Relaxed structures: WC on GaP(001)

The contact is strained to fit the semiconductor's face, in one or more orientations, and the learned potential PET-MAD chose the terminations. DFT then relaxed each cell, with the semiconductor's middle held.

A periodic cell with two interfaces (C45Ga45P53W54), relaxed in r2SCAN:
197
Lattice="3.8537 7.7075 0 -7.7075 3.8537 0 -1.5236 -1.0833 41.0643" pbc="T T T"
P -3.854 1.927 0.681
P 0 1.927 0.681
P -3.854 5.781 0.681
P 0 5.781 0.681
P -3.854 9.634 0.681
Ga -1.927 1.927 2.044
Ga -5.781 5.781 2.044
Ga -1.927 5.781 2.044
Ga 1.927 5.781 2.044
Ga -1.927 9.634 2.044
P -5.781 3.854 3.406
P -1.927 3.854 3.406
P -5.781 7.707 3.406
P -1.927 7.707 3.406
P 1.927 7.707 3.406
Ga -7.707 3.854 4.769
Ga -3.854 3.854 4.769
Ga 0 3.854 4.769
Ga -3.854 7.708 4.769
Ga 0 7.708 4.769
P -3.874 1.936 6.115
P 0.017 5.769 6.109
P -3.857 9.643 6.118
P 0.026 1.924 6.155
P -3.894 5.77 6.168
Ga -1.941 1.946 7.447
Ga -1.909 5.743 7.441
Ga 1.935 5.785 7.479
Ga -1.947 9.655 7.481
Ga -5.801 5.75 7.63
P -1.898 7.685 8.741
P -1.905 3.84 8.837
P 1.888 7.742 8.788
P -5.797 7.781 8.934
P -5.823 3.747 9.024
Ga -3.779 7.598 10.139
Ga -0.006 7.755 10.187
Ga -7.881 3.838 10.313
Ga -3.77 3.825 10.286
Ga -0.05 3.924 10.32
P 0.319 1.931 11.538
P -0.692 5.931 11.491
P -4.073 5.744 11.813
P -3.004 2.037 11.913
P 2.397 6.241 11.966
P -2.665 8.677 11.97
W -0.941 2.737 13.533
W -5.972 5.354 13.532
W -2.211 6.631 13.489
W -3.462 4.031 13.581
W 0.476 5.359 13.564
W -4.677 7.949 13.552
W 1.665 7.915 13.627
W -0.874 9.199 13.63
W -3.458 10.434 13.595
C 1.049 3.418 14.315
C -1.54 4.672 14.318
C -0.266 0.843 14.366
C -5.363 3.43 14.377
C -4.077 6.004 14.426
C -0.235 7.278 14.395
C -2.807 2.134 14.477
C 2.36 5.977 14.479
C -2.825 8.542 14.484
W -0.235 4.054 16.041
W -1.522 1.49 16.093
W -4.096 2.777 16.107
W -6.658 4.064 16.067
W -2.803 5.341 16.066
W -5.38 6.629 16.064
W 1.041 6.619 16.095
W -1.522 7.901 16.095
W -4.092 9.19 16.115
C 0.408 2.137 16.906
C -2.163 3.419 16.921
C -4.735 4.708 16.92
C 1.68 4.691 16.926
C -0.889 5.976 16.915
C -3.448 7.257 16.938
C 2.975 7.263 16.936
C 0.405 8.555 16.938
C -2.167 9.841 16.939
W -0.881 2.774 18.599
W -3.45 4.059 18.606
W -6.019 5.342 18.599
W 0.402 5.337 18.604
W -2.165 6.622 18.607
W -4.738 7.905 18.609
W 1.688 7.909 18.61
W -0.881 9.195 18.614
W -3.449 10.481 18.612
C -0.239 0.847 19.45
C 1.043 3.412 19.445
C -1.523 4.698 19.447
C -4.093 5.982 19.448
C -2.807 2.131 19.451
C -5.376 3.416 19.45
C 2.328 5.98 19.451
C -0.24 7.264 19.452
C -2.809 8.551 19.456
W -1.524 1.487 21.131
W -4.093 2.774 21.13
W -6.662 4.055 21.13
W -0.24 4.055 21.124
W -2.808 5.34 21.125
W -5.378 6.624 21.123
W 1.045 6.622 21.13
W -1.523 7.909 21.133
W -4.094 9.194 21.13
C -0.879 -0.442 21.984
C -3.451 0.845 21.982
C -6.023 2.131 21.985
C 0.399 2.129 21.977
C -2.164 3.414 21.975
C -4.733 4.701 21.966
C 1.685 4.693 21.965
C -0.883 5.981 21.976
C -3.448 7.266 21.977
W -3.452 4.059 23.644
W -6.022 5.344 23.637
W 0.405 5.336 23.644
W -2.169 6.626 23.65
W -4.733 7.904 23.639
W -2.164 0.205 23.656
W -4.739 1.485 23.657
W -7.305 2.771 23.662
W -0.879 2.77 23.65
C -0.246 0.839 24.518
C -2.815 2.117 24.523
C -5.391 3.442 24.508
C 1.064 3.417 24.501
C -1.521 4.697 24.54
C -4.109 5.974 24.499
C 2.34 5.953 24.508
C -0.236 7.283 24.521
C -2.806 8.557 24.52
W -4.049 2.855 26.11
W -0.173 4.019 26.145
W -2.862 5.381 26.144
W 0.999 6.554 26.107
W -1.495 1.512 26.168
W -6.662 4.216 26.154
W -5.373 6.61 26.182
W -1.554 7.882 26.168
W -4.104 9.03 26.155
P -3.455 0.852 27.403
P -5.98 2.274 27.381
P -8.634 3.265 27.385
P -2.263 3.483 27.519
P -0.774 5.916 27.524
P -7.216 6.101 27.778
P -3.541 7.149 27.78
Ga -5.378 6.623 29.34
Ga -1.307 2.794 29.529
Ga -1.738 6.6 29.529
Ga -6.076 2.707 29.705
Ga -4.681 10.542 29.708
P -5.337 4.698 30.753
P -5.419 8.55 30.751
P -1.536 0.885 30.859
P -1.524 4.696 30.915
P -1.514 8.51 30.857
Ga -3.452 0.842 32.223
Ga -3.473 4.656 32.217
Ga 0.426 4.739 32.217
Ga -7.269 4.77 32.182
Ga -3.488 8.479 32.182
P -7.303 2.771 33.505
P -3.468 2.757 33.587
P 0.416 2.805 33.582
P -3.465 6.59 33.582
P 0.421 6.636 33.589
Ga -5.406 2.765 34.923
Ga -1.523 2.772 34.93
Ga -5.378 6.624 34.946
Ga -1.525 6.622 34.93
Ga 2.36 6.629 34.923
P -1.524 0.844 36.295
P -5.377 4.697 36.295
P -1.524 4.697 36.295
P -5.377 8.551 36.295
P -1.524 8.551 36.295
Ga -3.451 0.844 37.658
Ga -7.304 4.697 37.658
Ga -3.451 4.697 37.658
Ga 0.403 4.697 37.658
Ga -3.451 8.551 37.658
P -7.304 2.77 39.021
P -3.451 2.77 39.021
P 0.403 2.77 39.021
P -3.451 6.624 39.021
P 0.403 6.624 39.021
Ga -5.377 2.77 40.383
Ga -1.524 2.77 40.383
Ga -5.377 6.624 40.383
Ga -1.524 6.624 40.383
Ga 2.33 6.624 40.383

A periodic cell with two interfaces (C45Ga40P47W54), relaxed in r2SCAN:
186
Lattice="3.8537 7.7075 0 -7.7075 3.8537 0 2.593 3.1911 38.0065" pbc="T T T"
P 0 1.927 0.681
P -3.854 5.781 0.681
P 0 5.781 0.681
P -3.854 9.634 0.681
P 0 9.634 0.681
Ga -1.927 1.927 2.044
Ga -5.781 5.781 2.044
Ga -1.927 5.781 2.044
Ga 1.927 5.781 2.044
Ga -1.927 9.634 2.044
P -5.781 3.854 3.406
P -1.927 3.854 3.406
P 1.927 3.854 3.406
P -1.927 7.707 3.406
P 1.927 7.707 3.406
Ga -3.854 3.854 4.769
Ga 0 3.854 4.769
Ga -3.854 7.707 4.769
Ga 0 7.707 4.769
Ga 3.854 7.707 4.769
P -3.87 5.788 6.142
P -3.865 9.616 6.093
P -0.049 9.635 6.106
P 0.036 1.936 6.151
P -0.028 5.774 6.161
Ga -1.958 1.96 7.399
Ga 1.95 5.706 7.468
Ga -1.978 9.558 7.478
Ga -1.982 5.789 7.551
Ga -5.745 5.87 7.588
P 1.883 7.706 8.681
P -1.93 11.506 8.779
P -1.968 3.801 8.852
P 2.063 3.948 9.038
P -2.07 7.707 8.96
Ga -0.029 7.503 10.042
Ga 3.813 7.927 9.962
Ga -3.926 3.566 10.209
Ga -0.01 3.941 10.161
Ga -3.774 7.796 10.843
P -3.869 5.489 11.429
P 0.409 9.287 11.457
P 0.488 2.115 11.689
P -0.459 5.789 11.8
P 3.26 6.888 11.91
W -5.169 6.375 13.347
W -2.487 5.145 13.41
W -1.203 7.69 13.421
W 2.617 8.94 13.399
W -3.819 8.954 13.396
W 0.032 3.853 13.45
W 1.324 6.389 13.475
W 0.038 10.325 13.501
W -2.582 11.541 13.471
C -1.882 3.219 14.233
C -4.488 4.506 14.208
C 1.954 4.457 14.236
C -3.147 7.032 14.174
C -1.908 9.608 14.2
C 0.648 1.881 14.307
C -0.597 5.789 14.327
C 3.251 7.047 14.341
C 0.687 8.31 14.263
W 1.313 3.19 15.947
W -3.827 5.764 15.907
W -2.539 8.328 15.909
W 1.316 9.619 15.934
W -1.266 10.899 15.939
W -1.252 4.475 15.957
W 2.599 5.746 15.951
W 0.03 7.051 15.952
W 3.883 8.326 15.954
C -0.614 2.547 16.792
C -3.192 3.838 16.772
C -5.745 5.124 16.782
C 0.673 5.113 16.794
C -1.905 6.4 16.777
C -4.464 7.677 16.77
C 1.954 7.685 16.796
C -0.62 8.978 16.774
C -3.182 10.244 16.786
W 0.026 3.832 18.47
W -2.545 5.119 18.46
W -5.109 6.4 18.462
W 1.312 6.4 18.469
W -1.26 7.688 18.461
W -3.824 8.966 18.463
W 2.594 8.972 18.467
W 0.026 10.257 18.459
W -2.54 11.539 18.466
C 1.956 4.471 19.31
C -0.618 5.76 19.308
C -3.186 7.043 19.305
C 3.239 7.042 19.309
C 0.665 8.328 19.307
C -1.901 9.61 19.305
C 4.524 9.612 19.31
C 1.952 10.9 19.306
C -0.615 12.184 19.303
W 1.313 3.188 20.991
W -1.261 4.475 20.988
W -3.828 5.759 20.989
W 2.597 5.757 20.988
W 0.023 7.045 20.99
W -2.543 8.326 20.989
W 3.878 8.327 20.982
W 1.31 9.614 20.981
W -1.259 10.897 20.979
C 0.668 5.117 21.832
C -1.902 6.406 21.842
C -4.47 7.678 21.843
C 1.949 7.683 21.831
C -0.62 8.963 21.832
C -3.185 10.247 21.826
C 3.239 10.258 21.831
C 0.667 11.546 21.825
C -1.898 12.83 21.833
W 0.03 3.833 23.507
W -2.548 5.123 23.511
W -5.111 6.396 23.53
W 1.307 6.401 23.508
W -1.26 7.689 23.528
W -3.824 8.96 23.51
W 2.594 8.972 23.492
W 0.021 10.254 23.479
W -2.541 11.54 23.478
C 3.249 7.036 24.334
C 1.939 10.907 24.335
C 1.947 4.475 24.377
C -0.606 5.76 24.377
C -3.185 7.039 24.437
C 0.683 8.341 24.367
C -1.924 9.608 24.361
C 4.506 9.604 24.364
C -0.598 12.179 24.364
W -1.277 10.893 25.927
W 1.319 3.13 26.03
W -1.291 4.454 25.961
W 2.648 5.782 25.963
W 0.018 7.105 26.031
W 3.9 8.275 25.955
W 1.281 9.682 25.959
W -3.804 5.697 26.088
W -2.562 8.368 26.084
P 0.68 5.122 27.183
P 2.019 7.693 27.343
P 3.167 10.255 27.345
P -1.831 6.33 27.385
P -4.534 7.739 27.381
P -0.661 9.155 27.44
P -1.864 12.641 27.439
Ga -3.367 5.227 28.926
Ga -2.999 8.856 28.92
Ga 0.899 8.899 29.18
Ga 4.291 9.045 29.183
Ga 0.659 5.118 29.435
P -3.23 10.825 30.363
P 0.71 10.968 30.367
P -3.186 7.043 30.483
P 0.634 7.071 30.637
P 4.553 10.873 30.64
Ga -1.261 10.898 31.777
Ga -1.324 7.036 31.914
Ga 2.639 7.019 31.882
Ga -5.05 7.054 31.914
Ga 2.548 10.923 31.884
P -1.261 5.118 33.238
P 2.593 5.118 33.238
P -1.261 8.972 33.238
P 2.593 8.972 33.238
P -1.261 12.825 33.238
Ga 0.666 5.118 34.6
Ga -3.188 8.972 34.6
Ga 0.666 8.972 34.6
Ga 4.52 8.972 34.6
Ga 0.666 12.825 34.6
P -3.188 7.045 35.963
P 0.666 7.045 35.963
P -3.188 10.898 35.963
P 0.666 10.899 35.963
P 4.52 10.899 35.963
Ga -5.114 7.045 37.325
Ga -1.261 7.045 37.325
Ga 2.593 7.045 37.325
Ga -1.261 10.899 37.325
Ga 2.593 10.899 37.325

A periodic cell with two interfaces (C51Ga50P52W56), relaxed in r2SCAN:
209
Lattice="7.7075 0 0 0 11.5612 0 1.5889 -4.5098 36.2229" pbc="T T T"
P 3.854 1.927 0.681
P 7.707 1.927 0.681
P 3.854 5.781 0.681
P 7.707 5.781 0.681
P 3.854 9.634 0.681
P 7.707 9.634 0.681
Ga 1.927 1.927 2.044
Ga 5.781 1.927 2.044
Ga 1.927 5.781 2.044
Ga 5.781 5.781 2.044
Ga 1.927 9.634 2.044
Ga 5.781 9.634 2.044
P 1.927 0 3.406
P 5.781 0 3.406
P 1.927 3.854 3.406
P 5.781 3.854 3.406
P 1.927 7.707 3.406
P 5.781 7.707 3.406
Ga 3.854 0 4.769
Ga 7.707 0 4.769
Ga 3.854 3.854 4.769
Ga 7.707 3.854 4.769
Ga 3.854 7.707 4.769
Ga 7.707 7.707 4.769
P 3.866 1.92 6.138
P 7.733 1.936 6.125
P 3.852 5.807 6.123
P 7.707 5.795 6.119
P 3.869 9.625 6.115
P 7.734 9.612 6.167
Ga 1.939 1.931 7.511
Ga 5.813 1.91 7.479
Ga 5.787 5.839 7.481
Ga 1.917 5.867 7.479
Ga 1.995 9.604 7.532
Ga 5.767 9.604 7.503
P 5.869 -0.017 8.84
P 2.007 3.941 8.795
P 5.75 3.882 8.797
P 1.943 -0.016 8.863
P 1.939 7.704 8.994
P 5.772 7.706 8.95
Ga 7.713 3.98 10.051
Ga 3.933 -0.013 10.154
Ga 7.74 -0.485 10.278
Ga 3.905 4.138 10.302
Ga 3.886 7.082 10.295
Ga 7.689 8.013 10.374
P 1.494 2.181 11.324
P 5.91 2.332 11.958
P 2.166 9.718 11.953
P 1.729 5.485 12.265
C 6.089 5.253 12.425
C 6.005 -0.541 12.497
C 2.179 0.948 12.507
W 4.078 5.582 12.567
W 7.521 9.63 12.628
W 3.873 -0.377 12.695
W 7.632 0.882 12.704
W 3.608 2.49 12.674
W 7.683 3.86 12.691
W 7.478 6.752 12.75
Ga 3.728 8.187 12.831
C 8.127 -0.502 14.25
C 4.261 1.01 14.249
C 4.251 3.879 14.206
C 8.121 8.168 14.243
C 8.128 2.426 14.255
C 8.101 5.3 14.311
C 4.328 6.72 14.347
C 4.302 9.668 14.295
W 5.903 2.421 14.541
W 2.066 9.624 14.525
W 5.921 -0.485 14.587
W 2.064 0.972 14.586
W 2.079 3.88 14.569
W 5.929 5.293 14.601
W 2.043 6.742 14.551
W 5.913 8.194 14.592
C 6.414 -1.934 16.149
C 2.568 -0.481 16.132
C 6.424 0.989 16.135
C 2.551 2.438 16.145
C 6.407 3.857 16.146
C 2.545 5.321 16.129
C 2.554 8.202 16.12
C 6.404 6.75 16.156
W 4.201 -1.913 16.447
W 8.068 -0.48 16.448
W 8.05 2.423 16.443
W 4.203 3.868 16.443
W 8.059 8.197 16.438
W 4.204 0.988 16.453
W 8.056 5.307 16.471
W 4.199 6.753 16.459
C 0.85 -1.917 18.012
C 4.704 -0.464 18.017
C 0.846 0.975 18.018
C 4.701 2.425 18.021
C 0.848 3.865 18.027
C 4.702 5.306 18.025
C 0.849 6.757 18.019
C 4.709 8.202 18.022
W 6.347 -1.913 18.33
W 2.495 -0.466 18.328
W 6.352 0.979 18.33
W 2.496 2.425 18.334
W 6.345 3.864 18.339
W 2.496 5.307 18.338
W 6.345 6.753 18.336
W 2.493 8.201 18.329
C 2.999 -1.914 19.897
C 6.846 -0.464 19.905
C 3 0.982 19.908
C 6.846 2.423 19.919
C 2.994 3.865 19.922
C 6.851 5.307 19.908
C 2.998 6.754 19.909
C 6.85 8.204 19.896
W 8.497 -1.909 20.201
W 4.636 -0.464 20.2
W 8.502 0.98 20.218
W 4.643 2.43 20.217
W 8.494 3.862 20.214
W 4.642 5.308 20.224
W 8.502 6.754 20.195
W 4.64 8.198 20.204
C 1.28 5.303 21.747
C 1.279 8.21 21.735
C 5.12 -1.928 21.752
C 1.292 -0.462 21.796
C 5.116 0.997 21.763
C 1.276 2.415 21.81
C 5.127 3.871 21.814
C 5.142 6.756 21.787
W 2.917 -1.918 22.102
W 6.806 -0.464 22.085
W 2.919 0.983 22.116
W 6.792 2.425 22.124
W 2.935 3.871 22.14
W 6.774 5.306 22.106
W 2.951 6.755 22.09
W 6.785 8.208 22.077
C 7.277 -1.884 23.612
C 3.437 -0.477 23.639
C 7.308 0.943 23.64
C 7.332 6.768 23.606
C 3.421 2.436 23.66
C 7.261 3.859 23.661
C 3.486 5.343 23.709
C 3.448 8.176 23.687
W 5.05 -1.833 23.865
W 5.048 0.885 23.874
W 1.203 5.352 23.873
W 1.198 8.175 23.871
W 1.257 -0.488 24.026
W 1.226 2.515 23.994
W 5.093 3.775 24.027
W 5.142 6.799 23.981
Ga 6.715 -0.517 25.326
W 2.812 6.758 25.275
P 5.407 5.265 25.948
P 5.496 -2.996 25.965
P 1.621 -2.329 26.005
P 1.579 1.129 25.961
P 5.461 1.966 26.002
P 1.568 4.533 26.107
Ga 3.595 -2.575 27.302
Ga 7.408 -2.596 27.346
Ga 3.531 1.336 27.268
Ga 7.32 5.093 27.336
Ga 7.398 1.395 27.36
Ga 3.556 5.007 27.409
P 3.583 -0.627 28.651
P 7.347 -0.623 28.69
P 3.465 7.039 28.68
P 7.407 7.036 28.7
P 3.506 3.151 28.794
P 7.349 3.235 28.798
Ga 1.609 -0.649 30.039
Ga 5.453 -0.649 30.088
Ga 1.571 3.21 30.125
Ga 5.434 3.185 30.131
Ga 1.58 7.046 30.103
Ga 5.45 7.045 30.054
P 1.589 -2.583 31.454
P 5.443 -2.583 31.454
P 1.589 1.271 31.454
P 5.443 1.271 31.454
P 1.589 5.124 31.454
P 5.443 5.124 31.454
Ga 3.516 -2.583 32.817
Ga 7.37 -2.583 32.817
Ga 3.516 1.271 32.817
Ga 7.37 1.271 32.817
Ga 3.516 5.124 32.817
Ga 7.37 5.124 32.817
P 3.516 -0.656 34.179
P 7.37 -0.656 34.179
P 3.516 3.198 34.179
P 7.37 3.198 34.179
P 3.516 7.051 34.179
P 7.37 7.051 34.179
Ga 1.589 -0.656 35.542
Ga 5.443 -0.656 35.542
Ga 1.589 3.198 35.542
Ga 5.443 3.198 35.542
Ga 1.589 7.051 35.542
Ga 5.443 7.051 35.542

A periodic cell with two interfaces (C48Ga48P56W60), relaxed in r2SCAN:
212
Lattice="3.8537 7.7075 0 -7.7075 7.7075 0 -2.134 6.0751 36.881" pbc="T T T"
P 0 1.927 0.681
P -3.854 5.781 0.681
P 0 5.781 0.681
P -3.854 9.634 0.681
P 0 9.634 0.681
P -3.854 13.488 0.681
Ga -1.927 5.781 2.044
Ga 1.927 5.781 2.044
Ga -5.781 9.634 2.044
Ga -1.927 9.634 2.044
Ga 1.927 9.634 2.044
Ga -1.927 13.488 2.044
P -1.927 3.854 3.406
P -5.781 7.707 3.406
P -1.927 7.707 3.406
P 1.927 7.707 3.406
P -5.781 11.561 3.406
P -1.927 11.561 3.406
Ga 0 3.854 4.769
Ga -3.854 7.708 4.769
Ga 0 7.707 4.769
Ga -3.854 11.561 4.769
Ga 0 11.561 4.769
Ga -3.854 15.415 4.769
P -3.794 5.774 6.124
P -0.037 5.762 6.128
P 0.022 9.641 6.123
P -3.885 9.65 6.141
P -3.879 13.483 6.107
P 0.032 1.935 6.157
Ga -1.922 9.649 7.433
Ga -1.905 13.578 7.373
Ga 1.943 9.642 7.502
Ga -5.826 13.367 7.459
Ga -1.904 5.718 7.591
Ga -5.773 9.7 7.597
P 1.872 7.605 8.691
P -1.89 11.661 8.668
P -5.726 7.711 8.858
P -2.012 7.762 8.86
P -1.76 3.757 9.03
P -5.808 11.601 9.065
Ga -0.055 7.517 10.044
Ga 0.021 11.825 9.998
Ga -3.905 15.11 9.992
Ga -3.691 11.742 10.163
Ga -3.853 7.919 10.379
Ga 0.103 3.629 10.877
P -3.963 9.944 11.617
P -0.646 5.813 11.713
P -3.555 5.899 11.693
P -2.69 13.537 11.716
P -5.445 13.602 11.811
P -3.947 16.445 11.84
P 0.675 8.629 11.887
P -0.918 10.915 11.902
W -2.077 5.041 13.517
W -0.795 7.603 13.549
W -6.884 12.722 13.523
W -4.019 12.703 13.542
W -1.151 12.758 13.472
W -2.637 15.331 13.532
W -5.549 15.368 13.487
W -3.666 7.653 13.555
W -5.296 10.137 13.606
W -2.401 10.1 13.578
W 0.56 10.225 13.601
W -8.168 10.302 13.602
C -3.551 5.93 14.891
C -0.644 5.917 14.907
C 0.633 8.474 14.928
C -3.872 11.01 14.943
C -0.977 11.052 14.945
C -5.471 13.625 14.918
C -2.612 13.619 14.922
C -4.157 16.199 14.927
C -5.121 8.475 14.959
C -2.25 8.467 14.956
C -6.735 11.053 14.978
C 1.936 11.081 14.989
W -0.77 7.616 16.348
W -1.101 12.754 16.345
W -5.584 15.331 16.338
W -2.058 5.061 16.356
W -3.662 7.613 16.364
W -8.159 10.194 16.373
W -5.269 10.176 16.386
W -2.382 10.179 16.369
W 0.51 10.189 16.375
W -3.99 12.744 16.352
W -6.871 12.758 16.354
W -2.699 15.32 16.353
C -3.547 5.91 17.768
C -0.651 5.916 17.768
C -5.146 8.476 17.782
C -2.257 8.479 17.786
C 0.634 8.48 17.768
C -3.861 11.047 17.785
C -6.75 11.056 17.783
C -0.979 11.053 17.777
C 1.918 11.06 17.785
C -5.465 13.621 17.768
C -2.583 13.616 17.767
C -4.184 16.186 17.77
W -2.06 5.053 19.179
W -3.665 7.615 19.196
W -0.769 7.619 19.188
W -5.269 10.183 19.202
W -2.38 10.181 19.203
W 0.511 10.186 19.191
W -6.87 12.759 19.18
W -3.985 12.751 19.19
W -1.099 12.752 19.184
W -5.587 15.325 19.181
W -2.702 15.32 19.187
W -4.307 17.896 19.187
C -3.549 5.914 20.602
C -0.648 5.92 20.597
C -5.151 8.477 20.62
C -2.259 8.481 20.624
C 0.636 8.483 20.614
C -3.862 11.039 20.634
C -0.972 11.042 20.62
C -6.756 11.052 20.609
C 1.914 11.052 20.605
C -5.46 13.618 20.611
C -2.584 13.61 20.614
C -4.182 16.191 20.602
W -2.063 5.063 21.988
W -3.668 7.619 22.037
W -0.768 7.628 22.024
W -5.272 10.18 22.043
W 0.518 10.188 22.027
W -3.981 12.737 22.035
W -1.096 12.741 22.01
W -6.873 12.762 22.001
W -5.58 15.326 22.013
W -2.702 15.319 22.014
W -4.31 17.909 22.007
W -2.378 10.174 22.056
C -0.633 5.92 23.385
C -6.776 11.084 23.434
C 0.3 13.621 23.404
C -4.176 16.242 23.417
C -5.148 8.47 23.462
C -2.26 8.457 23.494
C 0.655 8.486 23.468
C -3.867 11.034 23.529
C -0.953 11.033 23.467
C 1.926 11.088 23.45
C -5.458 13.612 23.458
C -2.575 13.59 23.473
W -2.076 5.155 24.752
W -1.104 12.744 24.783
W -6.884 12.789 24.779
W -5.468 15.303 24.824
W -2.804 15.285 24.792
W -4.329 17.943 24.78
W -3.717 7.537 24.866
W -0.713 7.537 24.853
W -5.4 10.224 24.858
W -2.311 10.197 24.898
W 0.553 10.189 24.852
W -3.993 12.706 24.897
P -6.81 16.145 26.533
P -2.215 8.4 26.6
P -5.424 8.481 26.569
P 1.8 11.478 26.673
P -5.749 11.79 26.709
P -2.277 11.798 26.735
Ga -4.04 15.591 27.373
Ga -7.786 11.771 27.988
Ga -0.215 11.833 27.973
Ga -3.91 8.003 28.214
Ga -0.497 7.984 28.25
Ga -4.022 11.939 28.253
P -4.022 17.468 29.201
P -4.061 13.968 29.309
P -7.946 13.697 29.384
P -0.183 13.733 29.399
P -4.038 9.953 29.503
P -0.268 9.966 29.462
Ga -6.045 9.897 30.727
Ga -5.968 13.808 30.725
Ga -2.161 13.808 30.729
Ga -5.932 17.617 30.682
Ga -2.133 6.052 30.783
Ga -2.14 9.945 30.831
P -2.134 8.002 32.112
P -5.988 11.856 32.112
P -2.134 11.856 32.112
P -5.988 15.709 32.112
P -2.134 15.709 32.112
P -5.988 19.563 32.112
Ga -4.061 8.002 33.475
Ga -7.915 11.856 33.475
Ga -4.061 11.856 33.475
Ga -0.207 11.856 33.475
Ga -7.915 15.709 33.475
Ga -4.061 15.709 33.475
P -4.061 9.929 34.837
P -0.207 9.929 34.837
P -7.915 13.783 34.837
P -4.061 13.783 34.837
P -0.207 13.783 34.837
P -4.061 17.636 34.837
Ga -2.134 6.075 36.2
Ga -5.988 9.929 36.2
Ga -2.134 9.929 36.2
Ga -5.988 13.783 36.2
Ga -2.134 13.783 36.2
Ga -5.988 17.636 36.2
